Relaxed structures: Fm-3m Th(111) on 4H SiC(0001)A

3 cells of Th(111) on 4 of SiC(0001)A, with [11-2] along [11-20]; the film is strained by +0.0% and +0.0% in the plane and +0.6% along its normal. The learned potential PET-MAD placed the film on the substrate, for up to three pairs of terminations. DFT then relaxed up to 6 Å on each side of the interface, with the rest of the substrate held and the rest of the film rigid, and the same atoms of each slab alone.

The interface (C40Si40Th12), relaxed in r2SCAN+rVV10:
92
Lattice="6.1479 0 0 -3.074 5.3243 0 0 0 50.4" pbc="T T F"
Si 3.072 1.773 7.669
C 1.629 0.942 8.597
C 4.512 0.941 8.595
C 3.071 3.441 8.592
C -0.004 3.549 8.73
Si 3.071 5.324 8.941
Si -1.455 2.71 9.289
Si 1.448 2.712 9.288
Si -0.003 5.225 9.289
C 3.073 5.324 10.996
C 3.073 0.009 11.168
C 1.545 2.656 11.167
C 4.6 2.656 11.166
Si -0.001 1.761 11.733
Si -1.55 4.443 11.733
Si 1.548 4.443 11.734
Si 3.073 1.773 11.767
C 0 1.775 13.636
C 3.074 1.775 13.636
C -1.537 4.437 13.636
C 1.537 4.437 13.636
Si 0 0 14.259
Si 3.074 0 14.259
Si -1.537 2.662 14.259
Si 1.537 2.662 14.259
C 0 0 16.145
C 3.074 0 16.145
C -1.537 2.662 16.145
C 1.537 2.662 16.145
Si 1.537 0.887 16.776
Si 4.611 0.887 16.776
Si 0 3.549 16.776
Si 3.074 3.549 16.776
C 1.537 0.887 18.667
C 4.611 0.887 18.667
C 0 3.549 18.667
C 3.074 3.549 18.667
Si 0 0 19.291
Si 3.074 0 19.291
Si -1.537 2.662 19.291
Si 1.537 2.662 19.291
C 0 0 21.176
C 3.074 0 21.176
C -1.537 2.662 21.176
C 1.537 2.662 21.176
Si 0 1.775 21.807
Si 3.074 1.775 21.807
Si -1.537 4.437 21.807
Si 1.537 4.437 21.807
C 0 1.775 23.699
C 3.074 1.775 23.699
C -1.537 4.437 23.699
C 1.537 4.437 23.699
Si 0 0 24.322
Si 3.074 0 24.322
Si -1.537 2.662 24.322
Si 1.537 2.662 24.322
C 0 0 26.208
C 3.074 0 26.208
C -1.537 2.662 26.208
C 1.537 2.662 26.208
Si 1.537 0.887 26.838
Si 4.611 0.887 26.838
Si 0 3.549 26.837
Si 3.074 3.55 26.836
C 1.535 0.89 28.717
C 4.609 0.888 28.736
C 0 3.551 28.736
C 3.072 3.553 28.735
Si -1.538 2.665 29.333
Si -0.001 0.004 29.366
Si 3.071 0.001 29.365
Si 1.536 2.663 29.364
C 0.01 0.012 31.234
C 3.056 0.005 31.232
C 1.54 2.647 31.232
C -1.537 2.665 31.235
Si 0.004 1.776 31.818
Si 3.072 1.769 31.821
Si -1.542 4.444 31.821
Th 1.534 4.432 32.858
Th 1.522 0.893 34.406
Th -1.528 2.654 34.388
Th 3.568 0.797 37.147
Th 0.5 2.663 37.181
Th 3.51 4.393 37.157
Th 5.618 0.884 40.029
Th 2.544 2.659 40.029
Th -0.53 4.434 40.029
Th 1.522 0.908 42.77
Th 4.596 2.683 42.77
Th 1.522 4.458 42.77

The strained slab of Fm-3m Th(111) alone (Th12), relaxed in r2SCAN+rVV10:
12
Lattice="6.1479 0 0 -3.074 5.3243 0 0 0 21.6" pbc="T T F"
Th 1.509 0.612 6.569
Th 4.583 2.387 6.569
Th 1.508 4.161 6.569
Th 3.561 0.599 9.405
Th 0.486 2.374 9.405
Th 3.561 4.149 9.405
Th 5.62 0.624 12.262
Th 2.546 2.398 12.262
Th -0.528 4.173 12.262
Th 1.524 0.648 15.003
Th 4.598 2.422 15.003
Th 1.524 4.197 15.003

The interface (C40Si40Th12), relaxed in r2SCAN+rVV10:
92
Lattice="6.1479 0 0 -3.074 5.3243 0 0 0 48" pbc="T T F"
C 1.532 0.915 6.709
C 0.015 3.538 6.719
C 3.045 3.537 6.714
Si 1.531 2.664 7.14
Si -1.545 2.845 7.215
Si -2.903 5.225 7.224
Si -0.171 5.233 7.216
C 3.09 0.01 9.124
C 6.129 0.01 9.126
C 4.609 2.639 9.125
C 1.536 2.662 9.13
Si 0.011 1.781 9.731
Si 3.061 1.78 9.732
Si -1.537 4.435 9.734
Si 1.536 4.423 9.731
C 0 1.775 11.627
C 3.074 1.775 11.627
C -1.537 4.437 11.627
C 1.537 4.437 11.627
Si 0 0 12.251
Si 3.074 0 12.251
Si -1.537 2.662 12.251
Si 1.537 2.662 12.251
C 0 0 14.136
C 3.074 0 14.136
C -1.537 2.662 14.136
C 1.537 2.662 14.136
Si 1.537 0.887 14.767
Si 4.611 0.887 14.767
Si 0 3.549 14.767
Si 3.074 3.549 14.767
C 1.537 0.887 16.659
C 4.611 0.887 16.659
C 0 3.549 16.659
C 3.074 3.549 16.659
Si 0 0 17.282
Si 3.074 0 17.282
Si -1.537 2.662 17.282
Si 1.537 2.662 17.282
C 0 0 19.168
C 3.074 0 19.168
C -1.537 2.662 19.168
C 1.537 2.662 19.168
Si 0 1.775 19.798
Si 3.074 1.775 19.798
Si -1.537 4.437 19.798
Si 1.537 4.437 19.798
C 0 1.775 21.69
C 3.074 1.775 21.69
C -1.537 4.437 21.69
C 1.537 4.437 21.69
Si 0 0 22.313
Si 3.074 0 22.313
Si -1.537 2.662 22.313
Si 1.537 2.662 22.313
C 0 0 24.199
C 3.074 0 24.199
C -1.537 2.662 24.199
C 1.537 2.662 24.199
Si 1.537 0.887 24.83
Si 4.611 0.887 24.83
Si 0 3.549 24.83
Si 3.074 3.549 24.83
C 1.541 0.887 26.73
C 4.624 0.89 26.716
C 3.059 3.533 26.721
C -0.004 3.563 26.73
Si 4.607 2.667 27.336
Si 3.081 5.303 27.327
Si 3.092 0.019 27.356
Si 1.513 2.659 27.365
C -1.541 2.671 29.209
C 3.097 5.271 29.189
C 3.116 0.048 29.26
C 1.462 2.648 29.291
Si -0.091 1.678 29.847
Si 3.05 1.849 29.884
Si -1.472 4.443 29.874
Si 1.565 4.442 29.908
C -0.332 1.296 31.662
Th 1.106 2.744 32.522
Th 3.788 0.723 32.59
Th -2.311 4.465 32.767
Th -0.13 0.808 35.634
Th -0.096 4.315 35.636
Th 2.94 2.55 35.67
Th 1.893 0.761 38.515
Th -1.181 2.535 38.515
Th 1.893 4.31 38.515
Th 3.945 0.785 41.256
Th 0.871 2.56 41.256
Th -2.203 4.334 41.256

The interface (C40Si40Th12), relaxed in r2SCAN+rVV10:
92
Lattice="6.1479 0 0 -3.074 5.3243 0 0 0 48" pbc="T T F"
C 0.018 0.01 6.708
C 3.049 0.013 6.713
C 1.536 2.64 6.716
Si 1.532 0.888 7.145
Si 4.608 0.702 7.217
Si 0.149 3.639 7.214
Si 2.921 3.638 7.213
C 1.536 0.887 9.132
C 4.61 0.903 9.127
C -0.016 3.542 9.126
C 3.088 3.54 9.126
Si 0.014 0.008 9.71
Si 3.058 0.009 9.712
Si 1.536 2.645 9.711
Si 4.611 2.661 9.72
C 0 0 11.61
C 3.074 0 11.61
C -1.537 2.662 11.61
C 1.537 2.662 11.61
Si 0 1.775 12.241
Si 3.074 1.775 12.241
Si -1.537 4.437 12.241
Si 1.537 4.437 12.241
C 0 1.775 14.133
C 3.074 1.775 14.133
C -1.537 4.437 14.133
C 1.537 4.437 14.133
Si 0 0 14.756
Si 3.074 0 14.756
Si -1.537 2.662 14.756
Si 1.537 2.662 14.756
C 0 0 16.642
C 3.074 0 16.642
C -1.537 2.662 16.642
C 1.537 2.662 16.642
Si 1.537 0.887 17.272
Si 4.611 0.887 17.272
Si 0 3.549 17.272
Si 3.074 3.549 17.272
C 1.537 0.887 19.164
C 4.611 0.887 19.164
C 0 3.549 19.164
C 3.074 3.549 19.164
Si 0 0 19.787
Si 3.074 0 19.787
Si -1.537 2.662 19.787
Si 1.537 2.662 19.787
C 0 0 21.673
C 3.074 0 21.673
C -1.537 2.662 21.673
C 1.537 2.662 21.673
Si 0 1.775 22.304
Si 3.074 1.775 22.304
Si -1.537 4.437 22.304
Si 1.537 4.437 22.304
C 0 1.775 24.196
C 3.074 1.775 24.196
C -1.537 4.437 24.196
C 1.537 4.437 24.196
Si 0 0 24.819
Si 3.074 0 24.819
Si -1.537 2.662 24.819
Si 1.537 2.662 24.819
C 0.01 0.002 26.714
C 3.068 0.004 26.711
C 4.6 2.65 26.702
C 1.53 2.668 26.708
Si 4.616 0.871 27.344
Si -0.023 3.55 27.319
Si 3.074 3.551 27.33
Si 1.542 0.9 27.354
C -0.055 3.551 29.188
C 3.07 3.551 29.212
C 4.627 0.849 29.254
C 1.558 0.936 29.291
Si 1.496 2.761 29.844
Si 4.573 2.626 29.884
Si -3.021 5.311 29.893
Si 0.006 5.29 29.903
C 1.273 3.058 31.663
Th 1.844 1.091 32.511
Th 1.836 5.042 32.66
Th -1.045 3.128 32.829
Th 0.687 3.149 35.644
Th 3.73 1.356 35.69
Th -2.4 4.925 35.689
Th -0.325 1.391 38.544
Th 2.749 3.166 38.544
Th -0.325 4.941 38.544
Th 1.727 1.415 41.285
Th -1.347 3.19 41.285
Th 1.727 4.965 41.285
